ZnSbI (Cmcm)

The starting structure is a guess, made by putting other elements into another crystal's structure, and relaxing or resizing it with learned potentials.

Structure relaxed by r2SCAN+D3(BJ) in our DFT code. Relaxed separately: the hybrid HSE06+D3(BJ) (our DFT code) and rVV10 (our DFT code).

Computing times, on virtual CPUs of a shared AMD EPYC server
Method | k-points | One run
r2SCAN+D3(BJ) (our DFT code) | 5×6×5 | 54 s on 1 CPU
rVV10 (our DFT code) | 5×6×5 | 33 s on 1 CPU
r2SCAN+rVV10 (our DFT code) | 5×6×5 | 48 s on 1 CPU
revM11 (VASP) | 3×3×3 | not given
HSE06+D3(BJ) (our DFT code) | 5×6×5 | 66 s on 4 CPUs
One run is the wall time to compute the 6-atom cell from scratch, at fixed geometry with those k-points, plus any analysis of its bands, orbitals and charges, which differs between methods.

Spin-orbit coupling is left out of the properties listed below, though the crystal holds I and Sb. The formation energy's elemental references include the I2 molecule. HSE06+D3(BJ) (our DFT code): In tests on layered crystals, this functional made a layer's own lattice about 1% too small, and put the layers about 3% too close.

The crystal is orthorhombic (Cmcm). Its primitive cell in fractional coordinates:
a, b, c = 4.598, 4.169, 10.824 Å; α, β, γ = 90°, 102.26°, 90°
Zn 0.1039 0.75 0.2079
Zn 0.8961 0.25 0.7921
Sb 0.5447 0.75 0.0893
Sb 0.4553 0.25 0.9107
I 0.8182 0.75 0.6364
I 0.1818 0.25 0.3636

Zn has 2 I at 2.66 and 2 Sb at 2.62 Å.

Property | r2SCAN+D3(BJ) | HSE06+D3(BJ) | rVV10
Band gap (eV) | 0.81 | 1.18 | 0.14
Formation energy (eV/atom) | −0.481 | −0.490 | −0.463
Volume per atom (Å³) | 33.79 | 32.43 | 34.77
Bulk modulus (GPa) | n/a | n/a | 23
Harmonic-mean electron mass (m_e) | 0.193 | 0.191 | n/a
Harmonic-mean hole mass (m_e) | 0.26 | 0.27 | n/a

In r2SCAN+D3(BJ) the gap is direct; the valence edge is mainly Sb p. revM11 typically makes a semiconductor's gap 4.3 eV too wide. The hybrid revM11 in the program VASP disagrees on the band gap, giving 6.06 eV.

At 0 K, r2SCAN+D3(BJ) finds no imaginary vibration at the zone centre, though rVV10 in the program Quantum ESPRESSO finds it unstable, with imaginary vibration at the zone centre (down to 59i cm⁻¹).